Relaxed surfaces of CuPSe2 (Pbcn)

Miller indices refer to the conventional cell with roughly a = 15.3 Å, b = 7.3 Å, c = 6.2 Å. A slab's termination, or an adsorbate's site, needn't be the most stable one. Unless it was free, the lattice is the bulk crystal's, which may come from another functional.

A (100) slab (8 Cu, 8 P and 16 Se atoms), relaxed in r2SCAN+rVV10:
32
Lattice="6.1606 0 0 0 7.2797 0 0 0 26.268" pbc="T T F"
Se 2.798 0.997 7.064
Se 5.701 2.814 7.119
Se 2.621 4.466 7.119
Se 5.878 6.283 7.064
Cu 0.654 0.913 8.169
P 3.67 2.685 8.243
P 0.59 4.595 8.243
Cu 3.734 6.367 8.169
P 0.585 0.953 10.344
P 3.665 6.327 10.344
Cu 3.737 2.728 10.422
Cu 0.657 4.551 10.422
Se 2.619 0.829 11.466
Se 5.88 2.645 11.531
Se 2.8 4.635 11.531
Se 5.699 6.451 11.466
Se 3.361 2.645 14.737
Se 0.281 4.635 14.737
Se 0.462 0.829 14.802
Se 3.542 6.451 14.802
Cu 5.504 2.728 15.846
Cu 2.423 4.551 15.846
P 2.496 0.953 15.924
P 5.576 6.327 15.924
P 5.571 2.685 18.025
P 2.491 4.595 18.025
Cu 2.426 0.913 18.099
Cu 5.507 6.367 18.099
Se 3.54 2.814 19.149
Se 0.46 4.466 19.149
Se 0.283 0.997 19.204
Se 3.363 6.283 19.204
